Relaxed structures: TaTi4C5

Films of TaTi4C5 with (001) faces were cut to different thicknesses. Each has the bulk's composition, and bare surfaces. The in-plane lattice was held at the bulk's, and all atoms relaxed.

The (001) surface of TaTi4C5 (I4/m), 4.3 Å film, relaxed in r2SCAN:
20
Lattice="6.8885 0 0 0 6.8885 0 0 0 15.1636" pbc="T T F"
C 0 0 6.526
C 4.133 1.37 6.475
C 1.37 2.756 6.475
C 5.518 4.133 6.475
C 2.756 5.518 6.475
Ti 2.078 0.687 6.568
Ti 6.201 2.078 6.568
Ta 3.444 3.444 6.573
Ti 0.687 4.81 6.568
Ti 4.81 6.201 6.568
Ta 0 0 8.59
Ti 4.132 1.366 8.595
Ti 1.366 2.757 8.595
C 3.444 3.444 8.638
Ti 5.522 4.132 8.595
Ti 2.757 5.522 8.595
C 2.074 0.688 8.688
C 6.2 2.074 8.688
C 0.688 4.814 8.688
C 4.814 6.2 8.688

The (001) surface of TaTi4C5 (I4/m), 4.3 Å film, relaxed in PBEsol:
20
Lattice="6.8383 0 0 0 6.8383 0 0 0 15.1636" pbc="T T F"
C 0 0 6.512
C 4.104 1.357 6.467
C 1.357 2.734 6.467
C 5.481 4.104 6.467
C 2.734 5.481 6.467
Ti 2.061 0.683 6.574
Ti 6.155 2.061 6.574
Ta 3.419 3.419 6.577
Ti 0.683 4.777 6.574
Ti 4.777 6.155 6.574
Ta 0 0 8.586
Ti 4.103 1.358 8.59
Ti 1.358 2.736 8.59
Ti 5.48 4.103 8.59
Ti 2.736 5.48 8.59
C 2.062 0.685 8.697
C 6.153 2.062 8.697
C 3.419 3.419 8.652
C 0.685 4.776 8.697
C 4.776 6.153 8.697

The (001) surface of TaTi4C5 (I4/m), 6.5 Å film, relaxed in r2SCAN:
30
Lattice="6.8885 0 0 0 6.8885 0 0 0 17.3272" pbc="T T F"
C 0 0 6.461
C 4.134 1.372 6.454
C 1.372 2.755 6.454
C 5.516 4.134 6.454
C 2.755 5.516 6.454
Ti 2.07 0.686 6.575
Ti 6.202 2.07 6.575
Ta 3.444 3.444 6.597
Ti 0.686 4.819 6.575
Ti 4.819 6.202 6.575
Ta 0 0 8.664
C 2.076 0.689 8.664
Ti 4.132 1.356 8.664
C 6.199 2.076 8.664
Ti 1.356 2.757 8.664
C 3.444 3.444 8.664
Ti 5.532 4.132 8.664
C 0.689 4.812 8.664
Ti 2.757 5.532 8.664
C 4.812 6.199 8.664
Ta 3.444 3.444 10.73
Ti 2.07 0.686 10.752
Ti 6.202 2.07 10.752
Ti 0.686 4.819 10.752
Ti 4.819 6.202 10.752
C 0 0 10.866
C 4.134 1.372 10.873
C 1.372 2.755 10.873
C 5.516 4.134 10.873
C 2.755 5.516 10.873

The (001) surface of TaTi4C5 (I4/m), 6.5 Å film, relaxed in PBEsol:
30
Lattice="6.8383 0 0 0 6.8383 0 0 0 17.3272" pbc="T T F"
C 0 0 6.468
C 4.105 1.358 6.464
C 1.358 2.733 6.464
C 5.48 4.105 6.464
C 2.733 5.48 6.464
Ti 2.054 0.682 6.588
Ti 6.156 2.054 6.588
Ta 3.419 3.419 6.606
Ti 0.682 4.784 6.588
Ti 4.784 6.156 6.588
Ta 0 0 8.664
C 2.065 0.687 8.664
Ti 4.103 1.348 8.664
C 6.151 2.065 8.664
Ti 1.348 2.735 8.664
C 3.419 3.419 8.664
Ti 5.49 4.103 8.664
C 0.687 4.773 8.664
Ti 2.735 5.49 8.664
C 4.773 6.151 8.664
Ti 2.054 0.682 10.739
Ti 6.156 2.054 10.739
Ta 3.419 3.419 10.721
Ti 0.682 4.784 10.739
Ti 4.784 6.156 10.739
C 0 0 10.859
C 4.105 1.358 10.864
C 1.358 2.733 10.864
C 5.48 4.105 10.864
C 2.733 5.48 10.864

The (001) surface of TaTi4C5 (I4/m), 8.7 Å film, relaxed in r2SCAN:
40
Lattice="6.8885 0 0 0 6.8885 0 0 0 19.4908" pbc="T T F"
C 4.134 1.372 6.446
C 1.372 2.754 6.446
C 5.516 4.134 6.446
C 2.754 5.516 6.446
C 0 0 6.457
Ti 2.069 0.685 6.568
Ti 6.203 2.069 6.568
Ta 3.444 3.444 6.577
Ti 0.685 4.82 6.568
Ti 4.82 6.203 6.568
C 2.076 0.688 8.649
C 6.2 2.076 8.649
C 3.444 3.444 8.632
C 0.688 4.812 8.649
C 4.812 6.2 8.649
Ta 0 0 8.676
Ti 4.131 1.361 8.678
Ti 1.361 2.757 8.678
Ti 5.527 4.131 8.678
Ti 2.757 5.527 8.678
Ti 2.083 0.687 10.813
C 4.132 1.368 10.842
Ti 6.202 2.083 10.813
C 1.368 2.756 10.842
Ta 3.444 3.444 10.815
C 5.521 4.132 10.842
Ti 0.687 4.805 10.813
C 2.756 5.521 10.842
Ti 4.805 6.202 10.813
C 0 0 10.859
Ta 0 0 12.914
Ti 4.129 1.376 12.923
Ti 1.376 2.759 12.923
Ti 5.513 4.129 12.923
Ti 2.759 5.513 12.923
C 2.072 0.69 13.045
C 6.198 2.072 13.045
C 3.444 3.444 13.033
C 0.69 4.817 13.045
C 4.817 6.198 13.045

The (001) surface of TaTi4C5 (I4/m), 8.7 Å film, relaxed in PBEsol:
40
Lattice="6.8383 0 0 0 6.8383 0 0 0 19.4908" pbc="T T F"
C 0 0 6.467
C 4.106 1.358 6.46
C 1.358 2.732 6.46
C 5.48 4.106 6.46
C 2.732 5.48 6.46
Ti 2.053 0.681 6.589
Ti 6.157 2.053 6.589
Ta 3.419 3.419 6.594
Ti 0.681 4.785 6.589
Ti 4.785 6.157 6.589
C 3.419 3.419 8.642
Ta 0 0 8.683
C 2.065 0.686 8.66
Ti 4.102 1.353 8.685
C 6.152 2.065 8.66
Ti 1.353 2.736 8.685
Ti 5.485 4.102 8.685
C 0.686 4.773 8.66
Ti 2.736 5.485 8.685
C 4.773 6.152 8.66
C 0 0 10.848
Ti 2.066 0.683 10.805
C 4.105 1.354 10.831
Ti 6.155 2.066 10.805
C 1.354 2.733 10.831
Ta 3.419 3.419 10.808
C 5.485 4.105 10.831
Ti 0.683 4.772 10.805
C 2.733 5.485 10.831
Ti 4.772 6.155 10.805
Ta 0 0 12.897
Ti 4.1 1.366 12.902
Ti 1.366 2.738 12.902
Ti 5.472 4.1 12.902
Ti 2.738 5.472 12.902
C 2.061 0.687 13.031
C 6.152 2.061 13.031
C 3.419 3.419 13.024
C 0.687 4.777 13.031
C 4.777 6.152 13.031
